Relaxed surfaces of AlMg6Rh4Pt2 (I4/mmm)

Miller indices refer to the conventional cell with roughly a = 3.1 Å, c = 41.4 Å. A slab's termination, or an adsorbate's site, needn't be the most stable one. Unless it was free, the lattice is the bulk crystal's, which may come from another functional.

A (001) slab (1 Al, 6 Mg, 2 Pt and 4 Rh atoms), relaxed in RPBE:
13
Lattice="3.1399 0 0 0 3.1399 0 0 0 33.1382" pbc="T T F"
Mg 0 0 7.197
Rh 1.57 1.57 8.637
Mg 0 0 10.238
Pt 1.57 1.57 11.895
Mg 0 0 13.524
Rh 1.57 1.57 15.142
Al 0 0 16.569
Rh 1.57 1.57 17.996
Mg 0 0 19.614
Pt 1.57 1.57 21.244
Mg 0 0 22.9
Rh 1.57 1.57 24.501
Mg 0 0 25.941

A (001) slab with H added as an adsorbate (4 Al, 1 H, 24 Mg, 8 Pt and 16 Rh atoms), relaxed in RPBE with the first 40 atoms held:
53
Lattice="6.2798 0 0 0 6.2798 0 0 0 33.1382" pbc="T T F"
Mg 0 0 5.947
Mg 3.14 0 5.947
Mg 0 3.14 5.947
Mg 3.14 3.14 5.947
Rh 1.57 1.57 7.387
Rh 4.71 1.57 7.387
Rh 1.57 4.71 7.387
Rh 4.71 4.71 7.387
Mg 0 0 8.988
Mg 3.14 0 8.988
Mg 0 3.14 8.988
Mg 3.14 3.14 8.988
Pt 1.57 1.57 10.645
Pt 4.71 1.57 10.645
Pt 1.57 4.71 10.645
Pt 4.71 4.71 10.645
Mg 0 0 12.274
Mg 3.14 0 12.274
Mg 0 3.14 12.274
Mg 3.14 3.14 12.274
Rh 1.57 1.57 13.892
Rh 4.71 1.57 13.892
Rh 1.57 4.71 13.892
Rh 4.71 4.71 13.892
Al 0 0 15.319
Al 3.14 0 15.319
Al 0 3.14 15.319
Al 3.14 3.14 15.319
Rh 1.57 1.57 16.746
Rh 4.71 1.57 16.746
Rh 1.57 4.71 16.746
Rh 4.71 4.71 16.746
Mg 0 0 18.364
Mg 3.14 0 18.364
Mg 0 3.14 18.364
Mg 3.14 3.14 18.364
Pt 1.57 1.57 19.994
Pt 4.71 1.57 19.994
Pt 1.57 4.71 19.994
Pt 4.71 4.71 19.994
Mg 0.002 0.002 21.636
Mg 3.138 0.002 21.636
Mg 0.002 3.138 21.636
Mg 3.138 3.138 21.636
Rh 4.71 1.57 23.227
Rh 1.57 4.71 23.227
Rh 4.71 4.71 23.203
Rh 1.57 1.57 23.315
Mg 3.177 3.177 24.656
Mg 6.243 3.177 24.657
Mg 3.177 6.243 24.656
Mg 6.243 6.243 24.657
H 1.573 1.57 24.988

A (001) slab with CO added as an adsorbate (4 Al, 1 C, 24 Mg, 1 O, 8 Pt and 16 Rh atoms), relaxed in RPBE with the first 40 atoms held:
54
Lattice="6.2798 0 0 0 6.2798 0 0 0 33.1382" pbc="T T F"
Mg 0 0 5.947
Mg 3.14 0 5.947
Mg 0 3.14 5.947
Mg 3.14 3.14 5.947
Rh 1.57 1.57 7.387
Rh 4.71 1.57 7.387
Rh 1.57 4.71 7.387
Rh 4.71 4.71 7.387
Mg 0 0 8.988
Mg 3.14 0 8.988
Mg 0 3.14 8.988
Mg 3.14 3.14 8.988
Pt 1.57 1.57 10.645
Pt 4.71 1.57 10.645
Pt 1.57 4.71 10.645
Pt 4.71 4.71 10.645
Mg 0 0 12.274
Mg 3.14 0 12.274
Mg 0 3.14 12.274
Mg 3.14 3.14 12.274
Rh 1.57 1.57 13.892
Rh 4.71 1.57 13.892
Rh 1.57 4.71 13.892
Rh 4.71 4.71 13.892
Al 0 0 15.319
Al 3.14 0 15.319
Al 0 3.14 15.319
Al 3.14 3.14 15.319
Rh 1.57 1.57 16.746
Rh 4.71 1.57 16.746
Rh 1.57 4.71 16.746
Rh 4.71 4.71 16.746
Mg 0 0 18.364
Mg 3.14 0 18.364
Mg 0 3.14 18.364
Mg 3.14 3.14 18.364
Pt 1.57 1.57 19.994
Pt 4.71 1.57 19.994
Pt 1.57 4.71 19.994
Pt 4.71 4.71 19.994
Mg 0.018 0.018 21.635
Mg 3.122 0.018 21.635
Mg 0.018 3.122 21.635
Mg 3.122 3.122 21.635
Rh 4.71 4.71 23.144
Rh 4.71 1.57 23.221
Rh 1.57 4.71 23.221
Rh 1.57 1.57 23.654
Mg 3.249 3.249 24.687
Mg 6.17 3.249 24.687
Mg 3.249 6.17 24.687
Mg 6.17 6.17 24.687
C 1.57 1.57 25.532
O 1.57 1.57 26.741

A (001) slab with CO added as an adsorbate (4 Al, 1 C, 24 Mg, 1 O, 8 Pt and 16 Rh atoms), relaxed in RPBE with the first 40 atoms held:
54
Lattice="6.2798 0 0 0 6.2798 0 0 0 33.1382" pbc="T T F"
Mg 0 0 5.947
Mg 3.14 0 5.947
Mg 0 3.14 5.947
Mg 3.14 3.14 5.947
Rh 1.57 1.57 7.387
Rh 4.71 1.57 7.387
Rh 1.57 4.71 7.387
Rh 4.71 4.71 7.387
Mg 0 0 8.988
Mg 3.14 0 8.988
Mg 0 3.14 8.988
Mg 3.14 3.14 8.988
Pt 1.57 1.57 10.645
Pt 4.71 1.57 10.645
Pt 1.57 4.71 10.645
Pt 4.71 4.71 10.645
Mg 0 0 12.274
Mg 3.14 0 12.274
Mg 0 3.14 12.274
Mg 3.14 3.14 12.274
Rh 1.57 1.57 13.892
Rh 4.71 1.57 13.892
Rh 1.57 4.71 13.892
Rh 4.71 4.71 13.892
Al 0 0 15.319
Al 3.14 0 15.319
Al 0 3.14 15.319
Al 3.14 3.14 15.319
Rh 1.57 1.57 16.746
Rh 4.71 1.57 16.746
Rh 1.57 4.71 16.746
Rh 4.71 4.71 16.746
Mg 0 0 18.364
Mg 3.14 0 18.364
Mg 0 3.14 18.364
Mg 3.14 3.14 18.364
Pt 1.57 1.57 19.994
Pt 4.71 1.57 19.994
Pt 1.57 4.71 19.994
Pt 4.71 4.71 19.994
Mg 0 0 21.663
Mg 3.14 0 21.667
Mg 0 3.14 21.67
Mg 3.14 3.14 21.663
Rh 1.562 1.578 23.25
Rh 4.718 1.578 23.25
Rh 1.562 4.702 23.25
Rh 4.718 4.701 23.251
Mg 0 0 24.687
Mg 3.14 0 24.674
Mg 3.14 3.14 24.687
Mg 0 3.14 24.779
C 0.01 3.13 27.101
O 0.015 3.125 28.253

A (001) slab with CO added as an adsorbate (4 Al, 1 C, 24 Mg, 1 O, 8 Pt and 16 Rh atoms), relaxed in RPBE with the first 40 atoms held:
54
Lattice="6.2798 0 0 0 6.2798 0 0 0 33.1382" pbc="T T F"
Mg 0 0 5.947
Mg 3.14 0 5.947
Mg 0 3.14 5.947
Mg 3.14 3.14 5.947
Rh 1.57 1.57 7.387
Rh 4.71 1.57 7.387
Rh 1.57 4.71 7.387
Rh 4.71 4.71 7.387
Mg 0 0 8.988
Mg 3.14 0 8.988
Mg 0 3.14 8.988
Mg 3.14 3.14 8.988
Pt 1.57 1.57 10.645
Pt 4.71 1.57 10.645
Pt 1.57 4.71 10.645
Pt 4.71 4.71 10.645
Mg 0 0 12.274
Mg 3.14 0 12.274
Mg 0 3.14 12.274
Mg 3.14 3.14 12.274
Rh 1.57 1.57 13.892
Rh 4.71 1.57 13.892
Rh 1.57 4.71 13.892
Rh 4.71 4.71 13.892
Al 0 0 15.319
Al 3.14 0 15.319
Al 0 3.14 15.319
Al 3.14 3.14 15.319
Rh 1.57 1.57 16.746
Rh 4.71 1.57 16.746
Rh 1.57 4.71 16.746
Rh 4.71 4.71 16.746
Mg 0 0 18.364
Mg 3.14 0 18.364
Mg 0 3.14 18.364
Mg 3.14 3.14 18.364
Pt 1.57 1.57 19.994
Pt 4.71 1.57 19.994
Pt 1.57 4.71 19.994
Pt 4.71 4.71 19.994
Mg 3.148 0.006 21.666
Mg 6.271 0.005 21.665
Mg 3.145 3.138 21.666
Mg 6.275 3.138 21.666
Rh 1.57 4.704 23.214
Rh 4.711 1.595 23.273
Rh 4.71 4.708 23.267
Rh 1.567 1.605 23.417
Mg 3.175 6.221 24.739
Mg 6.243 6.219 24.737
Mg 3.174 3.234 24.789
Mg 6.246 3.233 24.793
C 1.574 1.513 25.37
O 1.558 2.454 26.243

A (001) slab (4 Al, 24 Mg, 8 Pt and 16 Rh atoms), relaxed in RPBE with the first 40 atoms held:
52
Lattice="6.2798 0 0 0 6.2798 0 0 0 33.1382" pbc="T T F"
Mg 0 0 5.947
Mg 3.14 0 5.947
Mg 0 3.14 5.947
Mg 3.14 3.14 5.947
Rh 1.57 1.57 7.387
Rh 4.71 1.57 7.387
Rh 1.57 4.71 7.387
Rh 4.71 4.71 7.387
Mg 0 0 8.988
Mg 3.14 0 8.988
Mg 0 3.14 8.988
Mg 3.14 3.14 8.988
Pt 1.57 1.57 10.645
Pt 4.71 1.57 10.645
Pt 1.57 4.71 10.645
Pt 4.71 4.71 10.645
Mg 0 0 12.274
Mg 3.14 0 12.274
Mg 0 3.14 12.274
Mg 3.14 3.14 12.274
Rh 1.57 1.57 13.892
Rh 4.71 1.57 13.892
Rh 1.57 4.71 13.892
Rh 4.71 4.71 13.892
Al 0 0 15.319
Al 3.14 0 15.319
Al 0 3.14 15.319
Al 3.14 3.14 15.319
Rh 1.57 1.57 16.746
Rh 4.71 1.57 16.746
Rh 1.57 4.71 16.746
Rh 4.71 4.71 16.746
Mg 0 0 18.364
Mg 3.14 0 18.364
Mg 0 3.14 18.364
Mg 3.14 3.14 18.364
Pt 1.57 1.57 19.994
Pt 4.71 1.57 19.994
Pt 1.57 4.71 19.994
Pt 4.71 4.71 19.994
Mg 0 0 21.662
Mg 3.14 0 21.662
Mg 0 3.14 21.662
Mg 3.14 3.14 21.662
Rh 1.57 1.57 23.252
Rh 4.71 1.57 23.252
Rh 1.57 4.71 23.252
Rh 4.71 4.71 23.251
Mg 0 0 24.684
Mg 3.14 0 24.684
Mg 0 3.14 24.684
Mg 3.14 3.14 24.684
